Relaxed structures: Fm-3m BaS(100) on R-3 Y6WO12(11-20)

5 cells of BaS(100) on 2 of Y6WO12(11-20), with [001] along [1-10-1]; the film is strained by +3.4% and −1.0% in the plane and −0.2% along its normal. The learned potential PET-MAD placed the film on the substrate, for up to three pairs of terminations. DFT then relaxed up to 6 Å on each side of the interface, with the rest of the substrate held and the rest of the film rigid, and the same atoms of each slab alone.

The interface (30 Ba, 96 O, 30 S, 8 W and 48 Y atoms), relaxed in r2SCAN+rVV10:
212
Lattice="6.4185 0 0 2.5511 16.278 0 0 0 50.4" pbc="T T F"
Y 4.058 0.94 6.805
O 1.242 7.071 6.799
Y 2.125 9.079 6.805
O 5.726 15.21 6.799
O 2.212 1.474 7.546
O 5.062 2.821 7.523
O 6.696 9.613 7.546
O 3.128 10.96 7.523
Y 5.689 7.634 7.688
Y 3.756 15.773 7.688
O 4.864 5.542 7.815
O 2.93 13.681 7.815
O 3.515 8.029 7.982
O 8 16.168 7.982
Y 2.58 5.819 8.089
Y 7.065 13.958 8.089
O 0.835 4.333 8.45
O 5.32 12.472 8.45
W 5.476 4.03 8.828
W 3.542 12.169 8.828
O 3.512 3.974 9.402
O 7.997 12.113 9.402
Y 1.96 2.304 9.629
Y 6.445 10.443 9.629
O 1.134 0.105 9.712
O 5.619 8.244 9.712
O 6.051 2.58 10.03
O 2.262 6.584 10.035
O 4.117 10.719 10.03
O 6.747 14.723 10.035
Y 5.442 0.359 10.35
Y 3.508 8.498 10.35
O 5.586 5.128 10.528
O 3.653 13.267 10.528
O 3.431 0.95 10.863
O 1.497 9.089 10.863
Y 6.74 7.112 11.181
Y 4.806 15.251 11.181
Y 3.251 5.057 11.427
Y 7.736 13.196 11.427
O 2.039 3.118 11.702
O 6.524 11.257 11.702
O 4.267 7.066 12.133
O 8.752 15.205 12.133
Y 6.444 3.763 12.282
Y 4.51 11.902 12.282
O 1.277 5.663 12.486
O 5.762 13.802 12.486
O 5.856 1.503 12.647
O 3.923 9.642 12.647
Y 3.479 1.859 12.898
Y 7.964 9.998 12.898
O 4.34 3.975 12.951
O 2.406 12.114 12.951
O 1.858 0.17 13.215
O 6.343 8.309 13.215
W 0 0 13.729
W 4.485 8.139 13.729
O 2.627 7.97 14.243
O 7.112 16.108 14.243
O 6.563 4.164 14.506
O 4.63 12.303 14.506
Y 1.006 6.28 14.559
Y 5.49 14.419 14.559
O 5.047 6.636 14.81
O 3.113 14.775 14.81
O 3.208 2.477 14.971
O 7.693 10.616 14.971
Y 4.46 4.377 15.175
Y 2.526 12.515 15.175
O 0.217 1.073 15.324
O 4.702 9.213 15.324
O 2.456 5.013 15.748
O 6.941 13.152 15.748
Y 1.284 3.069 16.005
Y 5.769 11.208 16.005
Y 4.167 1.001 16.32
Y 2.234 9.14 16.32
O 7.481 7.196 16.578
O 5.547 15.335 16.578
O 5.234 2.996 17.002
O 3.3 11.135 17.002
Y 5.477 7.832 17.15
Y 3.543 15.971 17.15
O 2.244 1.593 17.355
O 6.728 9.732 17.355
O 4.889 5.573 17.516
O 2.956 13.712 17.516
Y 2.512 5.929 17.767
O 3.373 8.044 17.82
Y 6.997 14.068 17.767
O 7.858 16.183 17.82
O 0.891 4.239 18.083
O 5.376 12.378 18.083
W 5.452 4.069 18.597
W 3.518 12.209 18.597
O 3.594 3.9 19.111
O 8.079 12.039 19.111
O 1.112 0.095 19.374
Y 1.972 2.21 19.427
O 5.596 8.234 19.374
Y 6.457 10.349 19.427
O 6.014 2.566 19.678
O 4.08 10.705 19.678
O 2.241 6.546 19.839
O 6.726 14.685 19.839
Y 5.426 0.307 20.044
Y 3.493 8.446 20.044
O 5.669 5.143 20.192
O 3.735 13.282 20.192
O 3.412 0.94 20.582
O 1.508 9.12 20.694
Y 4.77 15.292 20.848
Y 6.725 7.164 20.926
Y 3.233 5.088 21.177
Y 7.621 13.192 21.157
O 2.061 3.128 21.452
O 6.434 11.217 21.518
O 4.403 7.08 21.819
O 8.795 15.182 21.769
Y 6.464 3.749 21.948
Y 4.408 11.872 21.988
O 5.811 1.488 22.226
O 5.688 13.756 22.24
O 1.311 5.663 22.268
O 3.899 9.618 22.468
Y 3.512 1.808 22.626
O 4.37 3.958 22.648
O 2.277 12.11 22.68
Y 1.558 9.94 22.785
O 1.858 0.16 22.879
O 6.453 8.238 22.995
W 6.322 0.033 23.387
W 4.525 8.085 23.514
O 7.1 15.967 23.778
O 2.789 7.691 23.945
Y 5.281 14.572 24.137
O 6.669 4.056 24.169
Y 1.107 6.197 24.326
O 4.331 12.385 24.265
O 3.072 14.867 24.489
O 5.204 6.558 24.613
O 3.434 2.384 24.743
O 6.567 1.212 24.815
Y 4.526 4.316 24.798
Y 2.181 12.859 24.776
O 4.868 9.197 24.985
O 7.759 10.786 24.981
Y 1.51 2.829 25.439
Y 5.698 11.224 25.375
O 2.494 4.902 25.543
O 6.515 13.387 25.493
Ba 5.449 0.753 27.179
Ba 5.132 7.614 27.186
S 5.696 4.08 27.432
S 2.242 1.127 27.682
S 1.881 7.557 27.725
S 2.294 13.75 27.75
Ba 2.108 10.587 27.767
S 5.288 10.829 27.947
Ba 5.36 14.056 27.874
Ba 2.453 4.607 28.078
S 5.556 0.913 30.793
S 5.241 7.381 30.798
Ba 2.359 0.951 30.854
Ba 5.501 4.138 30.881
Ba 2.05 7.501 30.916
S 2.017 10.689 30.939
Ba 8.387 13.964 30.892
Ba 5.231 10.653 30.998
S 5.183 13.952 30.955
S 2.26 4.193 31.055
S 2.397 0.923 34.099
Ba 5.606 0.923 34.099
Ba 2.266 4.179 34.099
S 5.475 4.179 34.099
S 2.134 7.434 34.099
Ba 5.343 7.434 34.099
Ba 2.002 10.69 34.099
S 5.212 10.69 34.099
Ba 5.08 13.945 34.099
S 8.289 13.945 34.099
Ba 2.397 0.923 37.286
S 5.606 0.923 37.286
S 2.266 4.179 37.286
Ba 5.475 4.179 37.286
Ba 2.134 7.434 37.286
S 5.343 7.434 37.286
S 2.002 10.69 37.286
Ba 5.212 10.69 37.286
S 5.08 13.945 37.286
Ba 8.289 13.945 37.286
S 2.399 0.924 40.488
Ba 5.611 0.925 40.481
Ba 2.27 4.181 40.481
S 5.476 4.18 40.488
S 2.135 7.435 40.488
Ba 5.347 7.437 40.481
Ba 2.007 10.692 40.481
S 5.213 10.691 40.488
Ba 5.084 13.948 40.481
S 8.291 13.947 40.488
Ba 2.399 0.918 43.596
S 5.608 0.918 43.599
S 2.267 4.174 43.599
Ba 5.476 4.174 43.596
Ba 2.136 7.43 43.596
S 5.344 7.43 43.599
S 2.004 10.685 43.599
Ba 5.213 10.685 43.596
S 5.081 13.941 43.599
Ba 8.291 13.941 43.596

The strained slab of Fm-3m BaS(100) alone (30 Ba and 30 S atoms), relaxed in r2SCAN+rVV10:
60
Lattice="6.4185 0 0 2.5511 16.278 0 0 0 30.24" pbc="T T F"
S 2.408 0.921 7.212
Ba 5.611 0.922 7.211
Ba 2.274 4.176 7.212
S 5.482 4.178 7.211
S 2.145 7.434 7.213
Ba 5.35 7.43 7.21
Ba 2.014 10.689 7.212
S 5.219 10.689 7.211
Ba 5.088 13.944 7.211
S 8.299 13.946 7.212
Ba 2.404 0.922 10.33
S 5.612 0.924 10.325
S 2.271 4.18 10.325
Ba 5.481 4.179 10.333
Ba 2.142 7.436 10.33
S 5.35 7.434 10.325
S 2.009 10.692 10.324
Ba 5.22 10.69 10.329
S 5.086 13.948 10.324
Ba 8.299 13.947 10.33
S 2.403 0.924 13.53
Ba 5.612 0.924 13.53
Ba 2.271 4.18 13.53
S 5.48 4.18 13.53
S 2.139 7.435 13.53
Ba 5.349 7.435 13.53
Ba 2.008 10.691 13.53
S 5.217 10.691 13.53
Ba 5.085 13.946 13.53
S 8.295 13.946 13.53
Ba 2.403 0.924 16.717
S 5.612 0.924 16.717
S 2.271 4.18 16.717
Ba 5.48 4.18 16.717
Ba 2.139 7.435 16.717
S 5.349 7.435 16.717
S 2.008 10.691 16.717
Ba 5.217 10.691 16.717
S 5.085 13.946 16.717
Ba 8.295 13.946 16.717
S 2.404 0.925 19.919
Ba 5.616 0.926 19.912
Ba 2.275 4.182 19.912
S 5.481 4.181 19.919
S 2.141 7.436 19.919
Ba 5.353 7.438 19.912
Ba 2.012 10.693 19.912
S 5.218 10.692 19.919
Ba 5.089 13.949 19.912
S 8.296 13.947 19.919
Ba 2.404 0.919 23.027
S 5.613 0.919 23.03
S 2.272 4.175 23.03
Ba 5.482 4.175 23.027
Ba 2.141 7.431 23.027
S 5.35 7.431 23.03
S 2.009 10.686 23.03
Ba 5.219 10.686 23.027
S 5.087 13.942 23.03
Ba 8.296 13.942 23.027
